Relaxed structures from a DFT study of the gas-phase reaction Al(CH3)3 + SiH3OH → Al(OSiH3)(CH3)2 + CH4; second reactant: a molecular model of a lone silanol, in its smallest model, surface modeled: silica

They can include metastable forms and fragments. Learned potentials proposed many of the starting structures.

The reactants' complex (1 Al, 3 C, 13 H, 1 O and 1 Si atoms, singlet), relaxed in ωB97X-D3(BJ):
19
pbc="F F F"
Al 0.531 -0.241 0.442
C 1.705 1.332 0.58
H 1.705 1.938 -0.344
H 1.422 2.001 1.411
H 2.755 1.035 0.756
C 0.693 -1.334 -1.197
H -0.133 -2.056 -1.328
H 1.621 -1.933 -1.146
H 0.77 -0.745 -2.129
C -0.019 -1.162 2.1
H 0.826 -1.726 2.534
H -0.354 -0.464 2.89
H -0.828 -1.899 1.942
O -1.26 0.635 0.057
H -1.916 0.399 0.723
Si -1.776 0.975 -1.518
H -2.921 1.91 -1.4
H -0.618 1.604 -2.176
H -2.204 -0.268 -2.194
